Relaxed structures from a DFT study of CH3C(CH2)CH3 adsorbed on Mo/N-terminated β-Mo2N(001)

They can include metastable forms and reference structures, such as a clean host or a free molecule. Learned potentials proposed many of the starting structures, and made any amorphous part.

A slab (C4H8Mo72N36), relaxed in rev-vdW-DF2 with the first 72 atoms held:
120
Lattice="12.0037 0 0 -3.0009 9.0027 0 0 0 27.5" pbc="T T F"
Mo 1.511 1.5 6
Mo 7.512 1.5 6
Mo -1.49 4.501 6
Mo 4.511 4.501 6
Mo 1.51 7.502 6
Mo 7.512 7.502 6
N 0.01 0 6.094
N 6.012 0 6.094
N 3.011 3.001 6.094
N 9.013 3.001 6.094
N 0.01 6.002 6.094
N 6.012 6.002 6.094
Mo 4.511 1.5 6.189
Mo 10.513 1.5 6.189
Mo 1.511 4.501 6.189
Mo 7.512 4.501 6.189
Mo -1.49 7.502 6.189
Mo 4.511 7.502 6.189
Mo 3.011 0 7.997
Mo 9.013 0 7.997
Mo 0.01 3.001 7.997
Mo 6.012 3.001 7.997
Mo 3.011 6.002 7.997
Mo 9.013 6.002 7.997
N 1.511 1.5 8.091
N 7.512 1.5 8.091
N -1.49 4.501 8.091
N 4.511 4.501 8.091
N 1.51 7.502 8.091
N 7.512 7.502 8.091
Mo 0.01 0 8.185
Mo 6.012 0 8.185
Mo 3.011 3.001 8.185
Mo 9.013 3.001 8.185
Mo 0.01 6.002 8.185
Mo 6.012 6.002 8.185
Mo 4.511 1.5 9.993
Mo 10.513 1.5 9.993
Mo 1.511 4.501 9.993
Mo 7.512 4.501 9.993
Mo -1.49 7.502 9.993
Mo 4.511 7.502 9.993
N 3.011 0 10.088
N 9.013 0 10.088
N 0.01 3.001 10.088
N 6.012 3.001 10.088
N 3.011 6.002 10.088
N 9.013 6.002 10.088
Mo 1.511 1.5 10.182
Mo 7.512 1.5 10.182
Mo -1.49 4.501 10.182
Mo 4.511 4.501 10.182
Mo 1.51 7.502 10.182
Mo 7.512 7.502 10.182
Mo 0.01 0 11.99
Mo 6.012 0 11.99
Mo 3.011 3.001 11.99
Mo 9.013 3.001 11.99
Mo 0.01 6.002 11.99
Mo 6.012 6.002 11.99
N 4.511 1.5 12.084
N 10.513 1.5 12.084
N 1.511 4.501 12.084
N 7.512 4.501 12.084
N -1.49 7.502 12.084
N 4.511 7.502 12.084
Mo 3.011 0 12.178
Mo 9.013 0 12.178
Mo 0.01 3.001 12.178
Mo 6.012 3.001 12.178
Mo 3.011 6.002 12.178
Mo 9.013 6.002 12.178
N 6.001 0.011 14.054
N 3.01 2.999 14.054
N 9.018 2.992 14.071
Mo 4.512 4.514 14.134
N 0.008 5.994 14.055
N 6.005 6.011 14.066
N -2.98 8.983 14.058
Mo 1.518 1.488 14.157
Mo 7.525 1.51 14.157
Mo 10.52 1.478 14.243
Mo 7.515 4.492 14.232
Mo 10.505 4.48 14.155
Mo 1.495 7.519 14.154
Mo 4.521 7.521 14.246
Mo 7.489 7.496 14.181
Mo 4.482 1.48 14.253
Mo 1.508 4.493 14.252
Mo -1.472 7.5 14.264
Mo 0.012 0.014 16.048
Mo 3.009 0.001 15.978
Mo 0.033 2.998 15.969
Mo 2.968 2.969 16.049
Mo 6.039 3.063 15.99
Mo 0.078 6.011 16.048
Mo 3.002 6.021 15.97
Mo 9.004 5.988 15.993
Mo 3.008 8.965 16.049
Mo 6.009 9 15.988
Mo 8.978 3.057 16.148
Mo 6.063 5.883 16.107
N 4.411 4.506 16.242
N 7.485 1.474 16.275
N -1.411 4.507 16.261
N 1.505 7.523 16.35
N 7.491 7.522 16.309
N 1.504 1.472 16.35
C 6.739 4.46 17.792
H 9.447 2.345 17.993
H 6.159 3.498 18.021
C 8.207 4.256 17.964
H 8.896 6.445 18
H 6.265 5.153 18.529
C 8.688 2.972 18.613
C 8.932 5.46 18.554
H 7.876 2.267 18.837
H 9.989 5.254 18.765
H 9.297 3.159 19.512
H 8.433 5.758 19.498

A slab (C4H8Mo72N36), relaxed in rev-vdW-DF2 with the first 72 atoms held:
120
Lattice="12.0037 0 0 -3.0009 9.0027 0 0 0 27.5" pbc="T T F"
Mo 1.511 1.5 6
Mo 7.512 1.5 6
Mo -1.49 4.501 6
Mo 4.511 4.501 6
Mo 1.51 7.502 6
Mo 7.512 7.502 6
N 0.01 0 6.094
N 6.012 0 6.094
N 3.011 3.001 6.094
N 9.013 3.001 6.094
N 0.01 6.002 6.094
N 6.012 6.002 6.094
Mo 4.511 1.5 6.189
Mo 10.513 1.5 6.189
Mo 1.511 4.501 6.189
Mo 7.512 4.501 6.189
Mo -1.49 7.502 6.189
Mo 4.511 7.502 6.189
Mo 3.011 0 7.997
Mo 9.013 0 7.997
Mo 0.01 3.001 7.997
Mo 6.012 3.001 7.997
Mo 3.011 6.002 7.997
Mo 9.013 6.002 7.997
N 1.511 1.5 8.091
N 7.512 1.5 8.091
N -1.49 4.501 8.091
N 4.511 4.501 8.091
N 1.51 7.502 8.091
N 7.512 7.502 8.091
Mo 0.01 0 8.185
Mo 6.012 0 8.185
Mo 3.011 3.001 8.185
Mo 9.013 3.001 8.185
Mo 0.01 6.002 8.185
Mo 6.012 6.002 8.185
Mo 4.511 1.5 9.993
Mo 10.513 1.5 9.993
Mo 1.511 4.501 9.993
Mo 7.512 4.501 9.993
Mo -1.49 7.502 9.993
Mo 4.511 7.502 9.993
N 3.011 0 10.088
N 9.013 0 10.088
N 0.01 3.001 10.088
N 6.012 3.001 10.088
N 3.011 6.002 10.088
N 9.013 6.002 10.088
Mo 1.511 1.5 10.182
Mo 7.512 1.5 10.182
Mo -1.49 4.501 10.182
Mo 4.511 4.501 10.182
Mo 1.51 7.502 10.182
Mo 7.512 7.502 10.182
Mo 0.01 0 11.99
Mo 6.012 0 11.99
Mo 3.011 3.001 11.99
Mo 9.013 3.001 11.99
Mo 0.01 6.002 11.99
Mo 6.012 6.002 11.99
N 4.511 1.5 12.084
N 10.513 1.5 12.084
N 1.511 4.501 12.084
N 7.512 4.501 12.084
N -1.49 7.502 12.084
N 4.511 7.502 12.084
Mo 3.011 0 12.178
Mo 9.013 0 12.178
Mo 0.01 3.001 12.178
Mo 6.012 3.001 12.178
Mo 3.011 6.002 12.178
Mo 9.013 6.002 12.178
N 9.013 3 14.033
N 6.012 0.003 14.061
N 3.01 3.001 14.065
Mo 10.497 4.475 14.143
N 0.013 5.996 14.061
N 6.006 6.011 14.061
N -2.99 8.999 14.055
Mo 1.5 1.515 14.171
Mo 7.538 1.522 14.155
Mo 4.508 4.503 14.163
Mo 1.509 7.501 14.162
Mo 7.499 7.513 14.178
Mo 4.528 1.513 14.263
Mo 10.526 1.491 14.266
Mo 1.504 4.492 14.267
Mo 7.503 4.509 14.262
Mo -1.499 7.481 14.259
Mo 4.513 7.512 14.267
Mo 3.015 0 15.973
Mo 9.028 0.022 16.002
Mo 0.001 2.988 15.998
Mo 6.001 3.005 15.981
Mo 3.005 6.002 15.973
Mo 9.011 5.993 15.979
Mo -2.953 8.963 16.041
Mo 3.033 2.999 16.06
Mo 0.033 6.042 16.058
Mo 6.006 5.989 16.05
Mo 2.978 8.98 16.058
Mo 9.035 2.974 16.166
N -1.471 4.53 16.245
N 1.526 1.492 16.323
N 7.469 1.493 16.265
N 4.505 4.51 16.342
N 7.516 7.491 16.333
N 1.512 7.504 16.353
H 9.672 0.132 18.201
H -0.475 3.486 18.229
C 9.638 2.336 18.318
H -0.284 1.686 18.409
C 8.72 3.428 18.392
H 8.058 0.854 18.614
C 9.143 0.967 18.734
C 11.093 2.559 18.673
H 7.693 3.237 18.718
H 9.093 4.422 18.659
H 9.377 0.767 19.799
H -0.78 2.713 19.764

A slab (C4H8Mo72N36), relaxed in rev-vdW-DF2 with the first 72 atoms held:
120
Lattice="12.0037 0 0 -3.0009 9.0027 0 0 0 27.5" pbc="T T F"
Mo 1.511 1.5 6
Mo 7.512 1.5 6
Mo -1.49 4.501 6
Mo 4.511 4.501 6
Mo 1.51 7.502 6
Mo 7.512 7.502 6
N 0.01 0 6.094
N 6.012 0 6.094
N 3.011 3.001 6.094
N 9.013 3.001 6.094
N 0.01 6.002 6.094
N 6.012 6.002 6.094
Mo 4.511 1.5 6.189
Mo 10.513 1.5 6.189
Mo 1.511 4.501 6.189
Mo 7.512 4.501 6.189
Mo -1.49 7.502 6.189
Mo 4.511 7.502 6.189
Mo 3.011 0 7.997
Mo 9.013 0 7.997
Mo 0.01 3.001 7.997
Mo 6.012 3.001 7.997
Mo 3.011 6.002 7.997
Mo 9.013 6.002 7.997
N 1.511 1.5 8.091
N 7.512 1.5 8.091
N -1.49 4.501 8.091
N 4.511 4.501 8.091
N 1.51 7.502 8.091
N 7.512 7.502 8.091
Mo 0.01 0 8.185
Mo 6.012 0 8.185
Mo 3.011 3.001 8.185
Mo 9.013 3.001 8.185
Mo 0.01 6.002 8.185
Mo 6.012 6.002 8.185
Mo 4.511 1.5 9.993
Mo 10.513 1.5 9.993
Mo 1.511 4.501 9.993
Mo 7.512 4.501 9.993
Mo -1.49 7.502 9.993
Mo 4.511 7.502 9.993
N 3.011 0 10.088
N 9.013 0 10.088
N 0.01 3.001 10.088
N 6.012 3.001 10.088
N 3.011 6.002 10.088
N 9.013 6.002 10.088
Mo 1.511 1.5 10.182
Mo 7.512 1.5 10.182
Mo -1.49 4.501 10.182
Mo 4.511 4.501 10.182
Mo 1.51 7.502 10.182
Mo 7.512 7.502 10.182
Mo 0.01 0 11.99
Mo 6.012 0 11.99
Mo 3.011 3.001 11.99
Mo 9.013 3.001 11.99
Mo 0.01 6.002 11.99
Mo 6.012 6.002 11.99
N 4.511 1.5 12.084
N 10.513 1.5 12.084
N 1.511 4.501 12.084
N 7.512 4.501 12.084
N -1.49 7.502 12.084
N 4.511 7.502 12.084
Mo 3.011 0 12.178
Mo 9.013 0 12.178
Mo 0.01 3.001 12.178
Mo 6.012 3.001 12.178
Mo 3.011 6.002 12.178
Mo 9.013 6.002 12.178
N -2.996 9 14.048
N 6.011 0.001 14.061
Mo 1.512 1.493 14.093
N 3.004 3.002 14.051
N 9.011 3.004 14.052
N 0.011 6 14.059
N 6.008 6.001 14.072
Mo 7.513 1.495 14.16
Mo 10.468 1.481 14.228
Mo -1.474 4.491 14.159
Mo 4.518 4.491 14.171
Mo 1.526 7.488 14.156
Mo 7.534 7.51 14.176
Mo 4.498 1.498 14.259
Mo 1.532 4.526 14.252
Mo 7.515 4.517 14.264
Mo -1.499 7.501 14.262
Mo 4.514 7.513 14.271
Mo 6.01 2.995 15.985
Mo 8.982 3.045 16.041
Mo 3.046 3.055 16.05
Mo 3.015 5.997 15.98
Mo 9.017 6.013 16.002
Mo 0.024 8.977 15.973
Mo 5.983 8.994 15.97
Mo 5.978 0.029 16.058
Mo 11.943 0.075 16.085
Mo -0.025 2.916 16.136
Mo 0.008 6.025 16.052
Mo 6.013 6.007 16.07
N 1.61 1.478 16.18
N 7.513 1.505 16.326
N -1.495 4.527 16.299
N 1.538 7.483 16.339
N 7.502 7.507 16.333
N 4.541 4.52 16.354
C 11.46 1.509 17.938
H 0.066 0.582 18.182
H 10.418 1.385 18.261
C 0.107 2.754 18.367
H 2.13 1.908 18.514
H 10.198 3.746 18.779
H 2.014 3.658 18.891
C 1.5 2.684 18.974
H -0.374 4.733 19.139
C -0.773 3.705 19.16
H 1.438 2.448 20.056
H -0.814 3.389 20.22

A slab (C4H8Mo72N36), relaxed in rev-vdW-DF2 with the first 72 atoms held:
120
Lattice="12.0037 0 0 -3.0009 9.0027 0 0 0 27.5" pbc="T T F"
Mo 1.511 1.5 6
Mo 7.512 1.5 6
Mo -1.49 4.501 6
Mo 4.511 4.501 6
Mo 1.51 7.502 6
Mo 7.512 7.502 6
N 0.01 0 6.094
N 6.012 0 6.094
N 3.011 3.001 6.094
N 9.013 3.001 6.094
N 0.01 6.002 6.094
N 6.012 6.002 6.094
Mo 4.511 1.5 6.189
Mo 10.513 1.5 6.189
Mo 1.511 4.501 6.189
Mo 7.512 4.501 6.189
Mo -1.49 7.502 6.189
Mo 4.511 7.502 6.189
Mo 3.011 0 7.997
Mo 9.013 0 7.997
Mo 0.01 3.001 7.997
Mo 6.012 3.001 7.997
Mo 3.011 6.002 7.997
Mo 9.013 6.002 7.997
N 1.511 1.5 8.091
N 7.512 1.5 8.091
N -1.49 4.501 8.091
N 4.511 4.501 8.091
N 1.51 7.502 8.091
N 7.512 7.502 8.091
Mo 0.01 0 8.185
Mo 6.012 0 8.185
Mo 3.011 3.001 8.185
Mo 9.013 3.001 8.185
Mo 0.01 6.002 8.185
Mo 6.012 6.002 8.185
Mo 4.511 1.5 9.993
Mo 10.513 1.5 9.993
Mo 1.511 4.501 9.993
Mo 7.512 4.501 9.993
Mo -1.49 7.502 9.993
Mo 4.511 7.502 9.993
N 3.011 0 10.088
N 9.013 0 10.088
N 0.01 3.001 10.088
N 6.012 3.001 10.088
N 3.011 6.002 10.088
N 9.013 6.002 10.088
Mo 1.511 1.5 10.182
Mo 7.512 1.5 10.182
Mo -1.49 4.501 10.182
Mo 4.511 4.501 10.182
Mo 1.51 7.502 10.182
Mo 7.512 7.502 10.182
Mo 0.01 0 11.99
Mo 6.012 0 11.99
Mo 3.011 3.001 11.99
Mo 9.013 3.001 11.99
Mo 0.01 6.002 11.99
Mo 6.012 6.002 11.99
N 4.511 1.5 12.084
N 10.513 1.5 12.084
N 1.511 4.501 12.084
N 7.512 4.501 12.084
N -1.49 7.502 12.084
N 4.511 7.502 12.084
Mo 3.011 0 12.178
Mo 9.013 0 12.178
Mo 0.01 3.001 12.178
Mo 6.012 3.001 12.178
Mo 3.011 6.002 12.178
Mo 9.013 6.002 12.178
N 9.011 3.002 14.044
N 0.012 0 14.062
Mo 1.51 1.482 14.117
N 3.017 3.001 14.052
Mo -1.484 4.497 14.147
N 0.023 5.99 14.057
N 6.014 6.011 14.069
N 3.013 8.998 14.062
Mo 7.523 1.482 14.157
Mo 10.5 1.506 14.247
Mo 4.515 4.499 14.161
Mo -1.479 7.493 14.244
Mo 1.525 7.487 14.157
Mo 7.537 7.517 14.184
Mo 4.494 1.484 14.259
Mo 1.519 4.498 14.262
Mo 7.523 4.529 14.253
Mo 4.516 7.507 14.269
Mo 3.033 -0.001 15.965
Mo 9.011 0.013 15.988
Mo 3.048 3.021 16.047
Mo 6.007 3.001 15.976
Mo 8.958 3.052 16.03
Mo 0.005 6.015 16.047
Mo 3.02 5.999 15.977
Mo 9.019 5.997 15.987
Mo 5.981 -0.001 16.056
Mo 11.964 0.013 16.143
Mo -0.028 2.943 16.058
Mo 5.996 5.966 16.067
N 1.573 1.488 16.223
N 7.491 1.508 16.298
N -1.503 4.514 16.302
N 1.52 7.48 16.342
N 7.48 7.464 16.316
N 4.513 4.498 16.352
H -2.267 8.293 17.8
C 11.341 1.109 18.11
C -0.189 2.522 18.214
H 6.409 8.965 18.187
H 9.26 1.767 18.297
C 0.267 0.028 18.59
C 9.9 0.906 18.553
H 0.79 2.632 18.701
H -0.922 3.198 18.68
H 1.18 0.424 19.056
H 8.77 8.309 19.254
H 9.838 0.799 19.655

A slab (C4H8Mo72N36), relaxed in rev-vdW-DF2 with the first 72 atoms held:
120
Lattice="12.0037 0 0 -3.0009 9.0027 0 0 0 27.5" pbc="T T F"
Mo 1.511 1.5 6
Mo 7.512 1.5 6
Mo -1.49 4.501 6
Mo 4.511 4.501 6
Mo 1.51 7.502 6
Mo 7.512 7.502 6
N 0.01 0 6.094
N 6.012 0 6.094
N 3.011 3.001 6.094
N 9.013 3.001 6.094
N 0.01 6.002 6.094
N 6.012 6.002 6.094
Mo 4.511 1.5 6.189
Mo 10.513 1.5 6.189
Mo 1.511 4.501 6.189
Mo 7.512 4.501 6.189
Mo -1.49 7.502 6.189
Mo 4.511 7.502 6.189
Mo 3.011 0 7.997
Mo 9.013 0 7.997
Mo 0.01 3.001 7.997
Mo 6.012 3.001 7.997
Mo 3.011 6.002 7.997
Mo 9.013 6.002 7.997
N 1.511 1.5 8.091
N 7.512 1.5 8.091
N -1.49 4.501 8.091
N 4.511 4.501 8.091
N 1.51 7.502 8.091
N 7.512 7.502 8.091
Mo 0.01 0 8.185
Mo 6.012 0 8.185
Mo 3.011 3.001 8.185
Mo 9.013 3.001 8.185
Mo 0.01 6.002 8.185
Mo 6.012 6.002 8.185
Mo 4.511 1.5 9.993
Mo 10.513 1.5 9.993
Mo 1.511 4.501 9.993
Mo 7.512 4.501 9.993
Mo -1.49 7.502 9.993
Mo 4.511 7.502 9.993
N 3.011 0 10.088
N 9.013 0 10.088
N 0.01 3.001 10.088
N 6.012 3.001 10.088
N 3.011 6.002 10.088
N 9.013 6.002 10.088
Mo 1.511 1.5 10.182
Mo 7.512 1.5 10.182
Mo -1.49 4.501 10.182
Mo 4.511 4.501 10.182
Mo 1.51 7.502 10.182
Mo 7.512 7.502 10.182
Mo 0.01 0 11.99
Mo 6.012 0 11.99
Mo 3.011 3.001 11.99
Mo 9.013 3.001 11.99
Mo 0.01 6.002 11.99
Mo 6.012 6.002 11.99
N 4.511 1.5 12.084
N 10.513 1.5 12.084
N 1.511 4.501 12.084
N 7.512 4.501 12.084
N -1.49 7.502 12.084
N 4.511 7.502 12.084
Mo 3.011 0 12.178
Mo 9.013 0 12.178
Mo 0.01 3.001 12.178
Mo 6.012 3.001 12.178
Mo 3.011 6.002 12.178
Mo 9.013 6.002 12.178
N 3.012 3.001 14.033
N 0.008 0.006 14.062
N 9.014 3 14.065
Mo 4.488 4.482 14.146
N 0.008 6.004 14.055
N 6.011 5.999 14.06
N 3.018 8.994 14.061
Mo 1.53 1.528 14.152
Mo 7.516 1.499 14.165
Mo -1.479 4.484 14.173
Mo 1.524 7.491 14.174
Mo 7.512 7.502 14.162
Mo 4.52 1.491 14.262
Mo 10.518 1.507 14.267
Mo 1.498 4.511 14.265
Mo 7.495 4.488 14.263
Mo -1.483 7.523 14.258
Mo 4.509 7.492 14.266
Mo 3.011 0.002 15.979
Mo 9.019 0.001 15.973
Mo 0.024 3.019 16.002
Mo 6.017 2.995 15.982
Mo -0.028 6.042 16.04
Mo 3.001 5.983 15.999
Mo 9.007 6.002 15.974
Mo 6.015 0.013 16.05
Mo 8.988 3.004 16.061
Mo 6.046 6.027 16.058
Mo 8.992 8.966 16.058
Mo 2.982 3.024 16.166
N 4.548 4.51 16.248
N 1.494 1.464 16.263
N 7.516 1.493 16.343
N 10.496 4.511 16.323
N 1.509 7.51 16.331
N 7.512 7.504 16.353
H 0.135 3.704 18.195
H 3.494 5.531 18.204
C 2.338 3.64 18.312
C 3.42 2.712 18.395
H 1.696 5.721 18.41
H 0.836 2.077 18.599
H 3.217 1.688 18.724
H 4.418 3.075 18.664
C 0.962 3.161 18.725
C 2.571 5.096 18.662
H 2.744 5.229 19.75
H 0.765 3.388 19.792
